Relaxed structures: F-43m AlSb(110) on F-43m CdSe(110)

1 cell of AlSb(110) on 1 of CdSe(110), with [1-10] along [1-10]; the film is strained by −0.9% and −0.9% in the plane and +0.7% along its normal. The learned potential PET-MAD placed the film on the substrate, for up to three pairs of terminations. DFT then relaxed up to 6 Å on each side of the interface, with the rest of the substrate held and the rest of the film rigid, and the same atoms of each slab alone.

The interface (11 Al, 11 Cd, 11 Sb and 11 Se atoms), relaxed in r2SCAN+rVV10:
44
Lattice="4.3211 0 0 0 6.1109 0 0 0 60.48" pbc="T T F"
Se 2.166 1.693 7.207
Cd 0.005 0.479 7.939
Cd 2.165 3.071 9.431
Se 0.004 4.598 9.601
Se 2.165 1.574 11.669
Cd 0.005 0.041 11.758
Cd 2.161 3.055 13.863
Se 0 4.583 13.863
Cd 0 0 16.024
Se 2.161 1.528 16.024
Cd 2.161 3.055 18.184
Se 0 4.583 18.184
Cd 0 0 20.345
Se 2.161 1.528 20.345
Cd 2.161 3.055 22.505
Se 0 4.583 22.505
Cd 4.315 0.028 24.637
Se 2.155 1.547 24.679
Cd 2.153 3.1 26.829
Se 4.313 4.609 26.784
Se 2.144 1.49 28.972
Cd 4.304 6.001 29.05
Al 2.142 2.716 31.081
Sb 4.302 4.226 31.143
Sb 2.14 1.155 33.251
Al 4.301 5.721 33.322
Al 2.14 2.665 35.461
Sb 4.301 4.204 35.494
Sb 2.141 1.159 37.665
Al 4.304 5.727 37.665
Al 2.143 2.671 39.86
Sb 4.301 4.215 39.86
Sb 2.141 1.159 42.054
Al 4.304 5.727 42.054
Al 2.143 2.671 44.249
Sb 4.301 4.215 44.249
Sb 2.141 1.159 46.443
Al 4.304 5.727 46.444
Al 2.145 2.693 48.61
Sb 4.305 4.243 48.661
Sb 2.145 1.143 50.78
Al 4.307 5.697 50.929
Al 2.14 3.161 52.466
Sb 4.301 4.42 53.28

The strained slab of F-43m AlSb(110) alone (11 Al and 11 Sb atoms), relaxed in r2SCAN+rVV10:
22
Lattice="4.3211 0 0 0 6.1109 0 0 0 35.84" pbc="T T F"
Sb 4.294 4.428 6.696
Al 2.131 3.175 7.517
Al 4.302 5.705 9.044
Sb 2.142 1.149 9.194
Sb 4.3 4.248 11.312
Al 2.137 2.7 11.364
Sb 2.138 1.165 13.53
Al 4.301 5.732 13.53
Al 2.141 2.677 15.724
Sb 4.299 4.22 15.724
Sb 2.138 1.165 17.919
Al 4.301 5.732 17.919
Al 2.141 2.677 20.114
Sb 4.299 4.22 20.113
Sb 2.138 1.165 22.308
Al 4.301 5.732 22.308
Al 2.143 2.699 24.475
Sb 4.303 4.248 24.525
Sb 2.143 1.149 26.645
Al 4.305 5.702 26.794
Al 2.138 3.166 28.331
Sb 4.298 4.425 29.144
